Monoclinic Pt2Si2S5O from first principles

This crystal was modelled from PdSiS3 (C2/m; itself a constructed crystal) by replacing Pd by Pt, then replacing 16.7% of the S by O in an ordered pattern.

The DFT code relaxed the cell in r2SCAN+rVV10, with the DFT code's soft PAW datasets, plane waves to 500 eV, Gaussian smearing of 0.02 eV. That geometry also served for the hybrid HSE06. A copy was also relaxed with rVV10.

Computing times, on virtual CPUs of a shared AMD EPYC server
Method | k-points | One run
r2SCAN+rVV10 | 8×8×3 | 1.8 min on 1 CPU
rVV10 | 8×8×3 | 80 s on 1 CPU
HSE06 | 7×7×3 | 65 s on 4 CPUs
One run is the wall time to compute the 10-atom cell from scratch, at fixed geometry with those k-points, plus any analysis of its bands, orbitals and charges, which differs between methods. Semilocal runs correct the energies, forces and stresses of HSE06 for a coarse k-mesh, and a single run's time leaves them out.

Spin-orbit coupling is left out of the properties listed below, though the crystal holds Pt. The formation energy's elemental references include the S8 molecule. The HSE06 k-mesh is coarse, which can put its gap about 0.05 eV off.

{"space_group": "Cm (No. 8)", "abc_angstrom": [14.298, 3.282, 8.819], "angles": [90, 109.28, 90], "sites": [["Si", "2a", 0.4029, 0, 0.1963], ["Si", "2a", 0.6031, 0, 0.8221], ["O", "2a", 0.1264, 0, 0.893], ["S", "2a", 0.8494, 0, 0.0366], ["S", "2a", 0.3254, 0, 0.367], ["S", "2a", 0.6803, 0, 0.6501], ["S", "2a", 0.4445, 0, 0.7478], ["S", "2a", 0.5617, 0, 0.2687], ["Pt", "2a", 0.1101, 0, 0.4645], ["Pt", "2a", 0.8962, 0, 0.5541]]}

At 0 K, r2SCAN+rVV10 finds no imaginary vibration at the zone centre.

Method | Band gap (eV) | Formation energy (eV/atom) | Volume per atom (Å³) | Bulk modulus (GPa)
r2SCAN+rVV10 | 1.59 | −0.866 | 19.53 | n/a
HSE06 | 2.49 | n/a | n/a | n/a
rVV10 | 1.18 | −0.793 | 20.03 | 32

In r2SCAN+rVV10 the gap is indirect; the valence edge is mainly Pt d and S p; the conduction edge is mainly Pt d and S p.